Relaxed crystal structures

Ba5Pa3Te12 (P-62m), relaxed in r2SCAN:
{"group": "P-62m", "cell": {"a": 14.12, "c": 4.649}, "sites": [["Ba", "2c", "1/3", "2/3", 0], ["Ba", "3f", 0.2851, 0, 0], ["Pa", "3g", 0.6737, 0, 0.5], ["Te", "3f", 0.5342, 0, 0], ["Te", "3f", 0.8183, 0, 0], ["Te", "6k", 0.2017, 0.4476, 0.5]]}

Eu5Zr3S12 (P-62m), relaxed in r2SCAN:
{"group": "P-62m", "cell": {"a": 11.714, "c": 3.915}, "sites": [["Eu", "2c", "1/3", "2/3", 0], ["Eu", "3f", 0.2866, 0, 0], ["Zr", "3g", 0.6745, 0, 0.5], ["S", "3f", 0.5327, 0, 0], ["S", "3f", 0.8221, 0, 0], ["S", "6k", 0.196, 0.4477, 0.5]]}

Mg5Ir3O12 (P-62m), relaxed in r2SCAN:
{"group": "P-62m", "cell": {"a": 8.828, "c": 3.072}, "sites": [["Mg", "2c", "1/3", "2/3", 0], ["Mg", "3f", 0.3016, 0, 0], ["Ir", "3g", 0.6747, 0, 0.5], ["O", "3f", 0.5345, 0, 0], ["O", "3f", 0.8181, 0, 0], ["O", "6k", 0.1948, 0.4491, 0.5]]}

Na5Np3O12 (P-62m), relaxed in r2SCAN:
{"group": "P-62m", "cell": {"a": 9.569, "c": 3.462}, "sites": [["Na", "2c", "1/3", "2/3", 0], ["Na", "3f", 0.291, 0, 0], ["Np", "3g", 0.6655, 0, 0.5], ["O", "3f", 0.5327, 0, 0], ["O", "3f", 0.799, 0, 0], ["O", "6k", 0.216, 0.4421, 0.5]]}

Ca3La2Zr3S12 (P-62m), no spin, relaxed in r2SCAN:
{"group": "P-62m", "cell": {"a": 11.642, "c": 3.905}, "sites": [["La", "2c", "1/3", "2/3", 0], ["Ca", "3f", 0.2854, 0, 0], ["Zr", "3g", 0.6768, 0, 0.5], ["S", "3f", 0.5314, 0, 0], ["S", "3f", 0.8225, 0, 0], ["S", "6k", 0.1959, 0.4493, 0.5]]}
